Relaxed point defects in CdIn2SnAs4 (I-42m)

Each is one defect in a periodic cell, named by the atoms that it adds and removes. Nearby atoms may have rearranged, and its site needn't be the most stable one. Unless it was free, the lattice is the bulk crystal's, which may come from another functional.

Mn in place of one In atom (As24Cd6In11MnSn6, charge +1, atomic moments summing to 3.2 μB), relaxed in r2SCAN:
48
Lattice="3.0642 -9.1926 -6.0574 3.0642 9.1926 -6.0574 9.1926 -3.0642 6.0574" pbc="T T T"
Cd 6.108 0.036 -12.05
In 6.138 -3.079 -9.084
As 7.577 1.583 -7.676
As 4.679 4.554 -7.685
As 7.637 -4.622 -7.54
As 4.599 -1.565 -7.537
As 10.742 -1.531 -7.545
Sn 6.121 0.035 -6.107
Sn 6.116 -6.129 -6.014
Cd 3.071 -3.112 -5.993
Cd 9.189 -3.073 -6.047
Sn 12.281 -0.03 -6.029
As 7.641 -1.491 -4.584
As 4.595 1.528 -4.569
As 10.727 1.524 -4.586
As 7.631 4.601 -4.565
As 4.611 7.637 -4.55
As 7.661 -7.655 -4.536
As 10.74 -4.626 -4.544
As 4.567 -4.702 -4.409
As 13.825 -1.439 -4.405
In 6.114 -3.032 -3.063
In 9.191 0.008 -3.053
In 6.139 -9.2 -3.031
Mn 3.067 -6.123 -3.023
In 9.203 -6.135 -3.007
In 12.272 -3.093 -3.037
In 3.053 0.006 -3.027
In 6.115 3.058 -3.03
In 12.24 3.063 -3.043
As 10.733 -7.693 -1.483
As 7.666 -4.564 -1.53
As 4.583 -1.529 -1.505
As 10.721 -1.549 -1.538
As 1.54 1.546 -1.477
As 7.68 1.548 -1.518
As 10.726 4.606 -1.485
Cd 6.096 -6.126 -0.063
Cd 12.279 0.013 -0.058
Sn 3.049 -3.087 -0.045
Sn 9.193 -3.053 -0.018
Cd 6.149 0 -0.004
Sn 9.2 3.064 -0.006
As 10.707 -4.581 1.504
As 7.684 -1.545 1.511
As 10.733 1.538 1.483
In 6.126 -3.072 3.01
In 9.216 -0.005 3.028

Mn in place of one In atom (As24Cd6In11MnSn6, charge +1, atomic moments summing to 3.3 μB), loosely relaxed in HSE06:
48
Lattice="3.0642 -9.1926 -6.0574 3.0642 9.1926 -6.0574 9.1926 -3.0642 6.0574" pbc="T T T"
Cd 6.11 0.027 -12.06
In 6.136 -3.084 -9.086
As 7.592 1.562 -7.653
As 4.663 4.583 -7.658
As 7.641 -4.621 -7.547
As 4.609 -1.559 -7.541
As 10.747 -1.538 -7.55
Sn 6.118 0.03 -6.098
Sn 6.127 -6.133 -6.03
Cd 3.068 -3.103 -6.001
Cd 9.192 -3.076 -6.045
Sn 12.272 -0.026 -6.042
As 7.64 -1.491 -4.578
As 4.601 1.526 -4.563
As 10.736 1.518 -4.576
As 7.624 4.608 -4.562
As 7.657 -7.65 -4.536
As 10.746 -4.635 -4.544
As 4.614 7.636 -4.541
As 4.595 -4.691 -4.435
As 13.801 -1.451 -4.43
In 6.117 -3.031 -3.056
In 6.144 -9.202 -3.028
Mn 3.061 -6.12 -3.026
In 9.202 -6.137 -3.008
In 12.265 -3.097 -3.036
In 3.055 0.004 -3.029
In 9.191 0.008 -3.049
In 6.12 3.057 -3.03
As 10.73 -7.695 -1.485
As 7.673 -4.565 -1.528
As 10.715 -1.552 -1.536
As 4.58 -1.529 -1.507
As 1.544 1.548 -1.482
As 7.68 1.548 -1.518
As 10.713 4.602 -1.488
Cd 6.103 -6.126 -0.051
Sn 3.054 -3.075 -0.039
Sn 9.19 -3.052 -0.019
Cd 6.147 0 -0.002
Cd 12.273 0.011 -0.048
Sn 9.196 3.06 -0.012
As 10.7 -4.572 1.503
As 7.69 -1.547 1.511
As 10.719 1.544 1.485
In 9.174 -6.121 3.016
In 6.129 -3.073 3.003
In 9.214 -0.007 3.03

Mn in place of one In atom (As24Cd6In11MnSn6, atomic moments summing to 3.9 μB), loosely relaxed in HSE06:
48
Lattice="3.0642 -9.1926 -6.0574 3.0642 9.1926 -6.0574 9.1926 -3.0642 6.0574" pbc="T T T"
In 6.129 -3.05 -9.089
As 7.645 -4.614 -7.578
As 4.606 -1.527 -7.55
As 10.736 -1.512 -7.579
As 7.581 1.56 -7.612
As 4.677 4.558 -7.616
Sn 6.12 -6.103 -6.06
Cd 9.19 -3.061 -6.067
Sn 6.134 0.02 -6.075
Sn 12.272 -0.027 -6.058
Cd 3.084 3.093 -6.083
Sn 6.106 6.114 -6.073
Cd 3.102 -3.109 -6.017
Cd 15.279 -3.017 -6.01
As 7.642 -7.637 -4.56
As 10.744 -4.612 -4.552
As 7.637 -1.514 -4.559
As 10.747 1.503 -4.56
As 7.643 4.609 -4.56
As 4.609 7.652 -4.555
As 4.593 -4.703 -4.47
As 13.794 -1.436 -4.459
As 4.603 1.509 -4.55
In 6.103 -3.069 -3.063
In 6.112 -9.163 -3.035
Mn 3.072 -6.125 -3.023
In 9.195 -6.127 -3.032
In 12.276 -3.061 -3.048
In 3.058 -0.006 -3.023
In 9.195 -0.011 -3.038
In 12.27 3.037 -3.024
In 6.128 3.057 -3.038
As 10.712 -7.679 -1.499
As 7.676 -4.575 -1.518
As 4.577 -1.558 -1.504
As 10.716 -1.558 -1.509
As 1.547 1.544 -1.494
As 7.683 1.545 -1.513
As 10.722 4.584 -1.497
Cd 6.112 -6.147 -0.037
Sn 9.198 -3.07 -0.005
Cd 6.135 -0.01 -0.003
Sn 9.195 3.068 -0.003
As 10.71 -4.597 1.51
As 7.689 -1.554 1.514
As 10.71 1.551 1.503
In 6.129 -3.074 3.015
In 9.203 0.001 3.036

Mn in place of one In atom (As24Cd6In11MnSn6, charge -1, atomic moments summing to 4.5 μB), relaxed in HSE06:
48
Lattice="3.0642 -9.1926 -6.0574 3.0642 9.1926 -6.0574 9.1926 -3.0642 6.0574" pbc="T T T"
In 6.128 -3.052 -9.089
In 9.181 0.019 -9.054
Mn 6.131 3.062 -9.076
As 7.642 -4.621 -7.577
As 4.613 -1.518 -7.555
As 10.753 -1.515 -7.573
As 7.579 1.533 -7.625
As 4.676 4.592 -7.632
Cd 9.194 -3.064 -6.066
Sn 6.155 0.01 -6.068
Cd 9.166 3.016 -6.103
Cd 3.098 3.107 -6.104
Sn 6.091 6.124 -6.07
Sn 6.117 -6.102 -6.034
Cd 3.106 -3.103 -6.023
Cd 15.277 -3.03 -6.02
Sn 12.271 -0.029 -6.029
As 7.641 -7.647 -4.554
As 4.612 1.513 -4.567
As 10.748 1.521 -4.558
As 7.639 4.609 -4.58
As 4.583 -4.682 -4.489
As 10.743 -4.614 -4.544
As 7.64 -1.522 -4.549
As 13.804 -1.454 -4.483
As 4.615 7.66 -4.548
In 6.101 -3.08 -3.056
In 9.189 -6.133 -3.022
In 12.286 -3.055 -3.047
In 3.061 0.002 -3.035
In 9.206 -0.007 -3.039
In 12.268 3.047 -3.001
In 6.129 3.063 -3.043
In 9.183 6.117 -3.044
As 10.702 -7.683 -1.495
As 7.672 -4.576 -1.513
As 4.572 -1.556 -1.512
As 10.715 -1.558 -1.512
As 1.557 1.548 -1.496
As 7.688 1.549 -1.519
As 10.703 4.583 -1.507
Sn 9.198 -3.07 0.001
Cd 6.128 -0.003 -0.007
Sn 9.191 3.067 0.008
As 10.707 -4.592 1.503
As 7.685 -1.551 1.508
As 10.711 1.542 1.502
In 9.197 0.001 3.045

Mn in place of one In atom (As24Cd6In11MnSn6, charge +4, atomic moments summing to 3.9 μB), loosely relaxed in HSE06:
48
Lattice="3.0642 -9.1926 -6.0574 3.0642 9.1926 -6.0574 9.1926 -3.0642 6.0574" pbc="T T T"
Cd 6.146 0.018 -12.071
In 6.125 -3.064 -9.091
Mn 6.14 3.064 -9.069
As 4.649 4.573 -7.651
As 7.585 1.535 -7.649
As 7.645 -4.602 -7.538
As 4.602 -1.542 -7.536
As 10.756 -1.52 -7.535
Sn 6.101 -6.118 -6.056
Cd 9.188 -3.058 -6.051
Sn 6.13 0.013 -6.083
Cd 3.08 3.072 -6.079
Cd 3.051 -3.086 -6.022
As 7.651 -7.637 -4.556
As 10.758 -4.593 -4.552
As 7.624 -1.509 -4.55
As 4.612 1.52 -4.552
As 10.731 1.505 -4.567
As 7.625 4.609 -4.552
As 4.559 -4.68 -4.472
As 13.822 -1.454 -4.457
As 4.641 7.621 -4.531
In 9.202 -6.121 -3.05
In 6.152 -9.2 -3.038
In 6.102 -3.068 -3.045
In 12.278 -3.068 -3.01
In 3.053 -0.003 -3.048
In 9.191 -0.019 -3.047
In 6.108 3.06 -3.022
In 12.233 3.06 -3.042
As 10.731 -7.665 -1.513
As 7.661 -4.586 -1.523
As 4.586 -1.534 -1.497
As 10.724 -1.534 -1.507
As 1.542 1.533 -1.491
As 7.679 1.538 -1.502
As 10.734 4.606 -1.477
Sn 3.039 -3.089 -0.06
Sn 9.233 -9.19 -0.002
Cd 6.111 -6.124 -0.025
Sn 9.199 -3.075 -0.036
Cd 6.134 -0.008 0.006
Sn 9.197 3.071 -0.017
As 10.694 -4.584 1.515
As 7.689 -1.568 1.505
As 10.722 1.547 1.503
In 6.122 -3.072 3.014
In 9.2 -0.006 3.01

Mn in place of one In atom (As24Cd6In11MnSn6, charge +2, atomic moments summing to 2.8 μB), relaxed in HSE06:
48
Lattice="3.0642 -9.1926 -6.0574 3.0642 9.1926 -6.0574 9.1926 -3.0642 6.0574" pbc="T T T"
Cd 6.131 0.023 -12.081
In 6.127 -3.071 -9.088
Mn 6.14 3.063 -9.063
As 7.585 1.53 -7.623
As 4.661 4.59 -7.646
As 7.638 -4.618 -7.549
As 4.605 -1.549 -7.543
As 10.75 -1.527 -7.546
Cd 9.188 -3.06 -6.054
Sn 6.13 -0.002 -6.069
Sn 6.109 -6.12 -6.039
Cd 3.059 -3.097 -6.02
As 10.748 -4.616 -4.552
As 4.614 1.522 -4.565
As 10.74 1.496 -4.569
As 7.626 4.613 -4.555
As 7.647 -7.643 -4.546
As 4.567 -4.679 -4.463
As 7.637 -1.52 -4.547
As 13.817 -1.47 -4.453
As 4.626 7.631 -4.536
In 6.148 -9.188 -3.03
In 9.196 -6.121 -3.032
In 6.101 -3.055 -3.039
In 12.272 -3.079 -3.023
In 3.053 0.01 -3.043
In 9.19 -0.004 -3.04
In 6.119 3.066 -3.027
As 10.723 -7.684 -1.51
As 7.668 -4.578 -1.521
As 4.578 -1.527 -1.505
As 10.721 -1.549 -1.521
As 1.544 1.547 -1.495
As 7.678 1.544 -1.519
As 10.719 4.591 -1.488
Sn 9.228 -9.207 0.006
Cd 6.117 -6.116 -0.027
Sn 3.051 -3.071 -0.041
Sn 9.195 -3.063 -0.022
Cd 6.143 0.011 -0.001
Cd 12.274 0.01 -0.037
Sn 9.19 3.066 -0.011
As 10.705 -4.581 1.504
As 7.683 -1.562 1.499
As 10.722 1.543 1.489
In 9.177 -6.125 3.011
In 6.129 -3.059 3.011
In 9.197 -0.005 3.013
